Relaxed surfaces of Ti2C (I41/amd)

Miller indices refer to the conventional cell with roughly a = 4.2 Å, c = 8.9 Å. A slab's termination, or an adsorbate's site, needn't be the most stable one. Unless it was free, the lattice is the bulk crystal's, which may come from another functional.

A (100) slab (10 C and 20 Ti atoms), relaxed in r2SCAN:
30
Lattice="4.2376 0 0 0 8.9184 0 0 0 23.1752" pbc="T T F"
C 3.178 1.134 7.291
C 1.059 7.784 7.291
Ti 1.059 0.948 7.495
Ti 3.178 3.187 7.454
Ti 1.059 5.731 7.454
Ti 3.178 7.97 7.495
Ti 1.059 3.484 9.436
Ti 3.178 5.434 9.436
Ti 3.178 1.226 9.484
C 3.178 3.327 9.472
C 1.059 5.591 9.472
Ti 1.059 7.692 9.484
Ti 1.059 0.995 11.588
C 3.178 1.107 11.588
Ti 3.178 3.218 11.588
Ti 1.059 5.701 11.588
C 1.059 7.812 11.588
Ti 3.178 7.924 11.588
Ti 3.178 1.226 13.692
C 3.178 3.327 13.704
Ti 1.059 3.484 13.739
Ti 3.178 5.434 13.739
C 1.059 5.591 13.704
Ti 1.059 7.692 13.692
Ti 1.059 0.948 15.68
Ti 3.178 3.187 15.722
Ti 1.059 5.731 15.722
Ti 3.178 7.97 15.68
C 3.178 1.134 15.885
C 1.059 7.784 15.885

A (100) slab with H added as an adsorbate (20 C, 1 H and 40 Ti atoms), relaxed in r2SCAN with the first 36 atoms held:
61
Lattice="8.4752 0 0 0 8.9184 0 0 0 23.1752" pbc="T T F"
C 3.178 1.134 6.041
C 7.416 1.134 6.041
C 1.059 7.784 6.041
C 5.297 7.784 6.041
Ti 1.059 0.948 6.245
Ti 5.297 0.948 6.245
Ti 3.178 3.187 6.204
Ti 7.416 3.187 6.204
Ti 1.059 5.731 6.204
Ti 5.297 5.731 6.204
Ti 3.178 7.97 6.245
Ti 7.416 7.97 6.245
Ti 3.178 1.226 8.234
Ti 7.416 1.226 8.234
C 3.178 3.327 8.222
C 7.416 3.327 8.222
Ti 1.059 3.484 8.186
Ti 5.297 3.484 8.186
Ti 3.178 5.434 8.186
Ti 7.416 5.434 8.186
C 1.059 5.591 8.222
C 5.297 5.591 8.222
Ti 1.059 7.692 8.234
Ti 5.297 7.692 8.234
Ti 1.059 0.995 10.338
Ti 5.297 0.995 10.338
C 3.178 1.107 10.338
C 7.416 1.107 10.338
Ti 3.178 3.218 10.338
Ti 7.416 3.218 10.338
Ti 1.059 5.701 10.338
Ti 5.297 5.701 10.338
C 1.059 7.812 10.338
C 5.297 7.812 10.338
Ti 3.178 7.924 10.338
Ti 7.416 7.924 10.338
Ti 3.185 1.228 12.44
Ti 7.409 1.228 12.44
C 3.178 3.329 12.445
C 7.416 3.329 12.445
C 1.059 5.591 12.447
Ti 1.059 7.688 12.44
Ti 5.297 7.691 12.443
Ti 1.059 3.484 12.45
Ti 5.297 3.482 12.487
Ti 3.179 5.438 12.476
Ti 7.415 5.438 12.476
C 5.297 5.592 12.453
Ti 1.059 0.928 14.417
Ti 5.297 0.95 14.436
Ti 3.181 7.97 14.435
Ti 7.413 7.97 14.435
Ti 3.205 3.195 14.461
Ti 7.389 3.195 14.461
H 1.059 3.49 14.491
Ti 1.059 5.735 14.466
Ti 5.297 5.73 14.474
C 3.173 1.136 14.644
C 7.421 1.136 14.644
C 1.059 7.785 14.637
C 5.297 7.785 14.642

A (100) slab with H added as an adsorbate (20 C, 1 H and 40 Ti atoms), relaxed in r2SCAN with the first 36 atoms held:
61
Lattice="8.4752 0 0 0 8.9184 0 0 0 23.1752" pbc="T T F"
C 3.178 1.134 6.041
C 7.416 1.134 6.041
C 1.059 7.784 6.041
C 5.297 7.784 6.041
Ti 1.059 0.948 6.245
Ti 5.297 0.948 6.245
Ti 3.178 3.187 6.204
Ti 7.416 3.187 6.204
Ti 1.059 5.731 6.204
Ti 5.297 5.731 6.204
Ti 3.178 7.97 6.245
Ti 7.416 7.97 6.245
Ti 3.178 1.226 8.234
Ti 7.416 1.226 8.234
C 3.178 3.327 8.222
C 7.416 3.327 8.222
Ti 1.059 3.484 8.186
Ti 5.297 3.484 8.186
Ti 3.178 5.434 8.186
Ti 7.416 5.434 8.186
C 1.059 5.591 8.222
C 5.297 5.591 8.222
Ti 1.059 7.692 8.234
Ti 5.297 7.692 8.234
Ti 1.059 0.995 10.338
Ti 5.297 0.995 10.338
C 3.178 1.107 10.338
C 7.416 1.107 10.338
Ti 3.178 3.218 10.338
Ti 7.416 3.218 10.338
Ti 1.059 5.701 10.338
Ti 5.297 5.701 10.338
C 1.059 7.812 10.338
C 5.297 7.812 10.338
Ti 3.178 7.924 10.338
Ti 7.416 7.924 10.338
Ti 3.17 1.227 12.443
Ti 7.415 1.246 12.448
Ti 5.296 3.474 12.42
Ti 7.416 5.445 12.42
Ti 1.067 7.691 12.443
Ti 5.297 7.673 12.448
C 3.174 3.325 12.455
C 7.412 3.335 12.459
Ti 1.052 3.492 12.5
Ti 3.185 5.427 12.499
C 1.063 5.593 12.455
C 5.3 5.584 12.459
Ti 5.291 0.932 14.413
Ti 1.059 0.961 14.44
Ti 3.177 7.958 14.441
Ti 7.421 7.986 14.413
Ti 3.212 3.185 14.47
Ti 7.283 3.242 14.516
Ti 1.025 5.734 14.47
Ti 5.428 5.676 14.516
C 3.181 1.126 14.637
C 7.399 1.155 14.623
C 1.055 7.793 14.637
C 5.313 7.764 14.623
H 6.356 4.459 15.67
